Relaxed structures: amorphous As44Ge6Te37S13

A learned potential made each cell by melting and quenching, and DFT then relaxed it at 0 K.

A cell of the glass, with its volume free (44 As, 6 Ge, 13 S and 37 Te atoms), relaxed in r2SCAN+rVV10:
100
Lattice="14.4773 0 0 0 14.4773 0 0 0 14.4773" pbc="T T T"
As 1.487 9.792 0.013
As 2.743 13.671 0.094
As 2.403 6.496 0.301
Te 11.745 14.253 0.281
As 4.72 11.024 0.421
Te 12.13 11.206 0.379
Te 3.383 4.008 0.58
Te 11.286 2.751 0.675
S 5.497 7.19 1.222
As 2.508 11.558 1.413
As 8.874 7.585 1.633
As 9.023 10.098 1.609
Te 6.081 12.946 1.635
Te 1.478 2.41 1.827
Te 11.295 6.757 1.933
Ge 5.386 9.283 2.042
Te 7.769 4.065 2.374
As 8.957 1.765 2.689
Te 0.32 6.178 2.807
Te 0.048 13.253 3.156
As 10.802 10.732 3.308
S 3.721 8.597 3.428
As 7.269 10.134 3.359
As 12.054 13.958 3.506
S 12.394 1.737 3.708
As 5.305 2.053 3.723
Te 14.403 8.76 3.683
Ge 11.793 8.513 3.798
Te 7.925 7.687 4.118
Te 7.239 0.433 4.409
As 10.455 2.741 4.417
As 3.32 0.829 4.66
As 3.884 5.047 4.904
S 3.401 11.84 4.953
Te 2.05 3.11 5.319
Te 13.756 5.008 5.282
Ge 3.885 9.69 5.348
Te 9.522 11.282 5.558
Te 14.049 11.613 5.623
As 5.44 3.347 5.822
Te 7.796 4.529 5.793
As 11.079 7.433 5.891
As 12.215 13.381 6.033
As 13.677 0.981 6.221
S 5.963 9.62 6.208
As 10.021 1.144 6.267
As 4.797 12.751 6.543
As 13.434 7.201 6.671
S 3.757 0.252 6.832
Te 2.281 8.335 6.87
Ge 10.673 9.517 7.146
As 3.615 6.12 7.172
S 11.916 1.968 7.274
Te 8.564 2.736 7.835
As 5.933 6.883 7.908
S 0.366 0.697 8.162
Te 12.861 10.414 8.23
Te 12.93 5.111 8.275
Ge 5.619 10.226 8.368
S 3.94 11.697 8.416
As 8.924 8.91 8.825
As 4.175 3.263 8.929
Te 7.836 11.346 9.025
As 11.223 13.482 9.189
Te 10.276 5.762 9.315
Te 2.018 4.72 9.377
S 5.167 8.349 9.496
Ge 13.296 0.286 9.721
Te 6.11 4.926 9.675
Te 5.723 0.169 10.072
As 9.928 0.937 10.204
As 11.942 7.494 10.385
Te 1.26 9.268 10.597
As 2.187 14.12 10.572
As 10.347 9.384 10.769
Te 12.148 2.188 11.076
As 4.814 2.402 11.181
S 0.085 13.668 11.251
S 8.45 6.344 11.388
Te 0.845 3.217 11.492
Te 11.37 12.481 11.638
As 9.021 13.645 11.781
As 13.573 9.434 11.997
As 5.464 12.856 11.975
As 2.687 1.53 12.147
As 2.989 12.571 12.348
Te 3.727 6.947 12.492
As 3.037 9.753 12.488
As 9.236 8.036 12.558
Te 11.864 6.146 12.662
Te 6.977 9.532 12.906
As 9.487 2.41 13.31
As 14.323 11.288 13.41
S 0.588 6.062 13.459
As 6.183 7.124 13.538
Te 6.097 0.171 13.797
As 13.574 7.712 13.904
As 9.101 0.056 14.095
Te 7.249 3.573 14.162
Te 0.516 0.622 14.405

A cell of the glass, with its volume free (44 As, 6 Ge, 13 S and 37 Te atoms), relaxed in r2SCAN+rVV10:
100
Lattice="14.4239 0 0 0 14.4239 0 0 0 14.4239" pbc="T T T"
S 5.488 9.763 0.527
As 8.685 1.876 0.603
Ge 8.996 5.485 0.683
As 0.594 13.743 0.72
Te 3.065 12.755 0.949
As 0.94 1.805 1.026
As 6.711 0.45 1.168
S 8.322 7.588 1.161
S 11.983 10.717 1.171
Te 13.66 7.158 1.306
As 11.662 13.857 1.607
As 1.12 8.741 2.235
As 11.768 1.826 2.289
Te 2.054 5.141 2.279
S 9.293 4.506 2.697
As 10.53 9.999 2.822
As 5.913 5.931 2.967
As 9.614 13.447 2.963
As 14.308 13.568 3.11
As 14.121 1.64 3.2
As 4.588 8.048 3.23
As 4.105 2.256 3.373
Te 5.69 11.842 3.368
Te 6.665 1.806 3.452
As 14.105 10.388 3.503
As 10.687 5.995 3.677
As 6.578 9.432 3.834
As 3.995 4.695 3.996
As 1.09 6.958 3.957
S 10.691 11.808 4.137
Te 2.187 12.9 4.256
Te 10.51 0.99 4.483
Te 12.27 8.862 4.534
S 9.217 7.334 4.794
Ge 7.252 6.2 5.055
As 11.47 4.322 5.438
Te 3.179 7.518 5.417
Te 7.486 12.61 5.521
As 0.937 10.982 5.606
Te 3.541 1.609 5.894
Te 1.024 3.866 6.094
Te 7.941 3.921 6.071
As 6.64 9.54 6.358
Te 13.41 5.744 6.468
Te 13.424 12.457 6.574
S 6.384 7.303 6.827
Te 4.21 10.518 6.857
As 5.283 12.965 6.981
Te 4.352 3.973 7.216
As 9.971 5.08 7.244
S 6.795 1.088 7.597
Te 12.391 1.725 7.651
Te 10.461 10.195 7.684
Te 9.51 13.274 7.743
S 1.284 0.784 8.238
As 11.752 7.961 8.39
Ge 0.305 2.888 8.529
As 6.278 2.979 8.774
Te 14.189 8.918 8.79
Te 10.36 3.069 8.912
As 13.437 11.459 9.061
As 7.769 0.026 9.335
Te 4.482 8.219 9.497
Te 5.928 12.535 9.465
As 8.947 9.761 9.806
As 3.111 4.161 9.968
S 1.039 12.093 9.983
Ge 0.584 14.293 10.137
Te 12.392 0.039 10.422
Te 4.424 1.95 10.439
Te 5.225 5.679 10.357
Te 8.974 6.111 10.649
As 10.649 8.118 10.634
Te 12.84 5.329 10.994
As 9.919 11.703 11.031
As 3.577 9.729 11.466
As 14.384 2.905 11.709
As 12.185 10.814 11.766
As 1.286 6.9 11.869
S 1.428 0.844 11.955
As 10.603 4.569 12.091
S 7.325 8.909 12.294
Te 2.022 4.408 12.608
Te 9.401 1.006 12.693
As 12.911 12.979 12.65
Ge 5.626 10.343 12.757
Te 6.372 12.852 12.886
As 13.709 7.715 13.124
As 3.898 13.813 13.076
As 2.786 8.28 13.326
Te 0.607 10.019 13.445
As 9.261 11.446 13.445
As 11.024 9.748 13.747
As 10.751 13.472 13.743
Te 7.248 3.915 13.944
S 10.937 5.771 14.015
Te 4.862 6.098 14.048
Te 4.859 1.647 14.135
Te 13.298 2.799 14.15
Ge 6.592 7.954 14.22

A cell of the glass, with its volume free (44 As, 6 Ge, 13 S and 37 Te atoms), relaxed in r2SCAN+rVV10:
100
Lattice="14.4299 0 0 0 14.4299 0 0 0 14.4299" pbc="T T T"
Te 1.198 3.659 0.343
S 7.405 3.666 0.283
Ge 9.002 5.203 0.534
As 0.846 8.354 0.491
As 1.787 0.301 0.635
As 8.092 7.517 0.974
As 3.921 1.364 1.32
As 13.597 6.67 1.394
Te 2.237 12.175 1.38
S 11.751 7.992 1.456
As 13.543 2.59 1.601
S 13.506 13.339 1.619
As 4.818 12.282 1.733
As 8.839 12.609 1.925
S 10.639 11.286 2.307
As 6.533 3.683 2.403
S 10.163 4.643 2.42
As 0.308 0.598 2.62
Te 2.474 5.026 2.578
Te 6.083 6.869 2.591
S 7.28 1.475 2.748
Te 0.694 9.54 3.051
Ge 11.964 12.881 3.164
Te 3.502 9.002 3.315
Te 10.635 0.611 3.503
Te 3.973 14.416 3.605
Ge 8.43 4.579 3.824
As 14.209 7.108 3.804
Te 13.348 3.879 3.852
Te 7.243 11.926 3.97
Te 1.561 3.341 4.537
As 7.934 6.898 4.509
As 6.238 1 4.639
Te 11.823 7.852 4.618
S 12.658 11.987 5.129
Te 5.14 3.391 5.305
Te 1.473 12.258 5.633
As 8.773 3.084 5.748
As 10.204 0.154 6.036
Te 4.112 9.235 5.96
Ge 8.608 12.674 6.086
Te 13.852 1.106 6.332
Te 4.054 12.014 6.521
As 6.739 6.445 6.584
As 10.849 3.998 6.745
As 0.468 9.021 6.731
As 12.278 13.457 6.795
As 12.493 8.381 7.095
As 6.982 3.992 7.153
S 9.46 10.925 7.216
Te 3.027 5.697 7.494
As 13.299 6.089 7.565
Te 9.025 7.304 7.628
Te 6.828 13.805 7.675
As 0.215 11.302 7.76
Te 3.278 0.855 7.855
As 11.301 2.06 8.21
As 0.759 0.769 8.681
As 9.615 4.997 8.724
Te 1.086 7.221 8.654
As 0.495 3.248 8.803
As 7.985 10.62 8.931
S 1.727 11.606 9.393
Te 11.989 11.003 9.558
Te 9.128 2.01 9.773
Te 4.285 3.986 9.761
S 4.332 9.612 9.794
Te 12.01 5.693 9.888
As 5.319 7.542 9.925
As 7.608 12.843 9.942
As 12.714 3.077 10.022
As 9.861 13.925 10.062
As 4.162 0.067 10.275
Te 9.749 9.701 10.687
As 0.919 10.004 10.837
As 1.927 3.499 10.909
S 12.908 0.068 11.005
Te 5.699 1.976 11.242
Te 7.859 5.466 11.267
As 3.375 6.954 11.438
As 7.28 7.938 11.355
Te 2.071 0.941 11.54
Ge 12.753 12.339 11.655
As 3.228 9.452 11.763
As 12.688 8.552 12.343
Te 14.414 6.629 12.448
As 9.534 13.807 12.584
S 13.931 2.872 12.719
As 0.43 11.544 12.705
As 13.13 0.86 13.166
S 11.155 12.332 13.243
Te 11.153 5.154 13.433
Ge 6.37 7.842 13.637
Te 10.59 1.505 13.666
Te 4.405 6.126 13.663
As 10.855 7.731 13.815
Te 5.563 10.449 13.863
As 13.543 9.997 14.181
Te 8.258 10.922 14.328
Te 5.384 14.095 14.321

A cell of the glass, with its volume free (44 As, 6 Ge, 13 S and 37 Te atoms), relaxed in r2SCAN+rVV10:
100
Lattice="14.4476 0 0 0 14.4476 0 0 0 14.4476" pbc="T T T"
Te 7.028 7.132 0.243
As 2.034 1.548 0.646
Te 10.604 6.65 0.598
As 13.223 6.723 0.804
Te 0.579 3.692 1.051
As 2.512 8.745 1.143
Ge 5.889 13.018 1.274
As 5.889 1.075 1.394
As 4.609 10.071 1.406
Te 0.557 10.339 1.823
As 8.292 1.096 1.927
Te 12.769 13.875 2.031
S 4.033 12.124 2.195
Te 8.015 11.858 2.331
As 8.222 3.399 2.755
Te 11.235 9.792 3.043
S 3.634 3.147 3.276
Te 13.563 6.499 3.361
Te 2.61 7.336 3.409
As 5.153 1.503 3.718
Te 10.668 3.277 3.673
Te 5.311 6.958 3.865
Ge 11.811 12.223 3.866
Te 13.44 1.03 4.222
S 9.286 6.564 4.218
As 7.806 13.667 4.263
Te 1.584 0.087 4.457
As 13.169 8.815 4.547
As 6.755 3.1 4.753
Te 6.231 9.283 5.005
As 2.697 2.358 5.239
As 0.714 3.864 5.329
Ge 9.99 13.075 5.29
S 13.409 11.856 5.392
As 9.718 4.797 5.592
As 9.258 8.269 5.718
Te 6.026 12.658 5.917
Ge 11.64 7.784 6.22
Te 2.242 5.719 6.325
S 2.838 9.744 6.337
As 11.983 5.312 6.476
As 7.649 1.575 6.575
As 5.342 0.601 6.748
As 10.983 0.254 6.824
As 13.243 13.581 6.922
Te 9.767 11.205 7.043
Te 4.83 4.474 7.285
As 1.101 8.585 7.303
As 5.968 8.177 7.42
Te 14.209 2.73 7.499
As 8.231 7.038 7.639
As 2.378 11.517 7.688
S 12.323 8.801 8.132
Te 7.411 3.482 8.401
S 0.485 10.524 8.371
Te 2.132 1.672 8.508
As 10.12 13.284 8.719
Te 11.22 5.278 8.998
As 2.795 7.469 8.952
As 13.212 6.979 9.114
As 9.214 8.742 9.133
As 12.46 12.54 9.12
Te 6.838 9.987 9.184
Te 4.973 14.214 9.211
As 3.486 3.765 9.462
As 1.558 5.419 9.607
S 13.343 0.056 9.795
Te 3.797 11.076 9.916
S 7.177 13.488 9.909
Te 10.056 1.866 10.365
Te 6.041 6.049 10.495
As 5.819 2.36 10.992
Ge 7.808 0.835 11.148
Te 2.475 8.883 11.124
As 9.316 7.667 11.4
Te 13.029 7.823 11.578
As 11.022 9.522 11.604
Ge 12.184 0.671 11.742
As 0.855 2.286 11.859
Te 0.032 11.287 12.033
As 6.963 4.299 12.222
Te 1.824 5.866 12.24
Te 6.835 8.459 12.158
S 11.099 13.117 12.258
Te 1.868 13.311 12.449
S 4.547 1.144 12.548
As 14.298 4.217 13
Te 10.549 4.802 13.009
As 3.057 2.718 13.146
S 8.14 0.004 13.218
As 5.897 12.209 13.319
Te 8.122 10.79 13.546
As 0.242 0.607 13.568
S 4.407 10.557 13.632
As 12.577 12.24 13.661
As 8.579 2.03 14.118
As 11.521 9.994 14.063
Te 5.427 4.903 14.283
As 13.852 9.031 14.315
Te 11.174 2.467 14.413

A cell of the glass, with its volume free (44 As, 6 Ge, 13 S and 37 Te atoms), relaxed in r2SCAN+rVV10:
100
Lattice="14.4843 0 0 0 14.4843 0 0 0 14.4843" pbc="T T T"
S 4.669 11.495 0.367
Te 0.968 13.157 0.452
As 1.038 1.309 0.584
As 13.316 4.274 0.738
Te 10.928 3.187 0.806
S 13.055 6.493 0.793
Te 6.388 7.104 1.418
As 8.519 0.953 1.527
Te 3.427 1.561 1.662
As 8.628 12.005 1.653
As 8.738 5.925 1.763
As 6.755 13.662 1.832
Te 2.544 5.944 1.858
As 10.394 13.768 1.897
As 2.888 8.548 1.992
Te 9.833 8.276 2.278
Te 13.479 9.881 2.348
Ge 12.305 7.584 2.634
Te 14.009 1.235 2.73
As 14.102 3.837 3.063
As 1.182 8.969 3.762
Te 7.984 1.96 3.897
Te 1.92 11.479 3.983
Ge 3.376 5.758 4.303
Te 5.145 10.993 4.256
Te 6.316 14.191 4.427
Te 11.947 4.07 4.53
S 5.594 5.15 4.488
Te 10.575 14.275 4.466
As 6.458 7.235 4.7
Te 7.913 10.562 4.842
Te 12.929 6.615 5.005
As 12.69 12.727 4.983
S 3.146 7.695 5.305
Te 8.85 6.387 5.427
As 11.628 10.504 5.427
Te 1.917 3.977 5.542
As 2.172 0.154 5.827
As 3.733 2.169 5.846
As 8.115 12.716 6.333
Te 14.286 1.221 6.387
As 0.906 11.671 6.469
As 8.095 4.107 6.628
Te 13.814 9.581 6.642
As 4.428 12.097 6.575
Te 5.497 7.878 7.167
As 11.99 13.638 7.17
As 4.764 5.318 7.635
Te 10.411 11.438 7.602
S 5.952 0.871 7.835
Te 2.811 10.464 7.842
As 6.423 11.661 7.908
S 9.909 4.23 7.994
As 10.122 1.977 8.279
As 2.621 14.314 8.275
As 3.909 1.987 8.357
S 6.717 4.538 8.396
Te 7.975 7.743 8.452
Te 11.358 7.82 8.748
As 13.638 12.916 8.844
As 0.37 0.727 8.919
Te 1.25 3.905 8.918
As 13.561 6.317 8.884
S 12.18 2.185 9.217
As 5.894 13.661 9.32
Te 8.463 13.614 9.889
Te 4.037 6.147 10.064
As 0.555 8.035 10.088
As 8.659 1.693 10.336
S 11.851 13.155 10.327
As 13.309 9.852 10.393
As 6.789 8.49 10.652
Ge 11.958 0.802 10.994
As 12.843 5.327 11.054
As 0.044 3.488 11.157
As 5.317 4.184 11.191
As 10.593 7.669 11.287
Te 8.984 9.823 11.416
Te 0.641 11.365 11.615
S 5.565 11.473 11.708
As 3.425 2.644 11.859
S 10.142 1.629 12.009
As 14.271 6.969 12.234
S 13.655 0.729 12.441
As 7.407 6.835 12.431
As 12.499 8.753 12.478
Te 3.394 8.3 12.795
Te 1.803 4.331 12.992
As 4.29 12.851 13.012
Ge 13.617 12.982 13.048
S 5.838 0.026 13.179
As 5.455 5.484 13.307
Ge 5.352 9.934 13.369
Te 11.401 11.501 13.632
Te 8.949 12.863 13.627
Te 9.711 5.211 13.848
Ge 4.689 1.899 13.869
As 7.473 8.741 14.029
Te 6.833 3.339 14.192
Te 1.416 9.322 14.477

A cell of the glass, with its volume free (44 As, 6 Ge, 13 S and 37 Te atoms), relaxed in r2SCAN+rVV10:
100
Lattice="14.4939 0 0 0 14.4939 0 0 0 14.4939" pbc="T T T"
S 9.257 7.345 0.038
Te 3.302 11.305 0.068
S 4.072 2.01 0.373
Ge 9.769 5.073 0.389
Ge 1.869 2.179 0.555
Ge 4.111 8.828 0.644
S 0.912 0.15 0.731
As 12.692 2.833 0.662
Te 5.748 5.284 0.75
Te 12.481 5.471 0.885
Ge 7.189 7.475 0.854
Te 11.817 9.598 0.928
Te 1.217 8.551 1.123
Te 6.982 11.688 1.346
Ge 4.717 0.214 1.622
As 10.603 2.244 1.817
Te 7.062 1.266 2.129
Te 14.161 10.674 2.12
As 8.542 13.648 2.107
Te 11.784 14.328 2.078
S 1.409 3.425 2.375
As 14.323 0.208 2.728
As 13.868 2.648 2.868
As 4.558 8.656 3.141
Te 7.189 8.379 3.275
As 8.827 5.109 3.443
Te 3.972 6.131 3.532
As 12.441 5.265 3.567
As 3.322 0.242 3.706
Te 2.374 11.526 3.753
As 10.708 3.502 3.983
Te 10.548 7.039 3.985
As 9.882 10.497 4.002
As 4.458 2.377 4.403
Te 0.014 8.218 4.473
Te 8.568 12.727 4.651
As 12.046 11.135 5.176
Te 4.89 13.411 5.286
Te 7.191 5.092 5.557
As 2.5 3.163 5.738
S 11.975 0.145 5.787
Te 8.187 1.284 5.907
As 3.011 6.658 5.966
S 9.184 9.519 5.963
As 2.262 10.994 6.221
As 5.572 1.282 6.341
S 0.979 0.211 6.409
As 14.424 6.402 6.396
Te 4.732 8.558 6.5
As 0.114 9.819 6.566
As 10.878 12.857 6.578
Te 13.213 3.368 6.906
As 11.171 9.655 7.033
As 8.73 3.623 7.054
Te 4.117 4.592 7.246
Te 11.925 7.018 7.318
As 2.318 1.547 7.637
As 0.996 12.784 7.584
As 11.626 1.387 7.658
As 0.958 7.95 8.03
Te 12.857 12.305 8.658
As 6.53 10.395 8.813
As 0.433 2.759 8.868
As 7.142 2.99 8.869
As 4.137 9.612 8.871
Te 7.883 8.111 9.029
As 5.782 6.388 9.092
As 13.279 0.397 9.289
Te 1.527 5.116 9.393
As 13.381 8.083 9.363
Te 2.455 12.947 9.676
Te 10.18 10.352 9.815
S 8.864 1.939 9.894
As 4.25 2.142 10.167
Te 5.525 14.347 10.307
As 7.037 4.839 10.553
As 13.775 5.957 10.578
Te 4.234 7.731 10.702
S 12.05 0.916 11.095
Te 1.202 9.639 11.124
As 10.582 13.602 11.133
Te 10.657 6.901 11.238
Te 6.542 11.181 11.321
Te 2.002 1.258 11.399
Ge 7.617 0.95 11.472
As 8.212 7.784 11.731
As 5.291 3.648 11.915
As 8.848 10.185 12.071
S 13.953 12.994 12.238
Te 10.335 4.413 12.347
Te 0.328 7.389 12.594
S 9.092 14.295 12.726
Te 1.204 3.482 12.926
As 12.209 10.216 12.892
S 6.846 2.423 12.975
As 11.884 12.707 13.122
As 0.077 11.013 13.152
Te 3.452 6.407 14.029
S 6.186 8.997 14.094
As 5.316 13.038 14.348
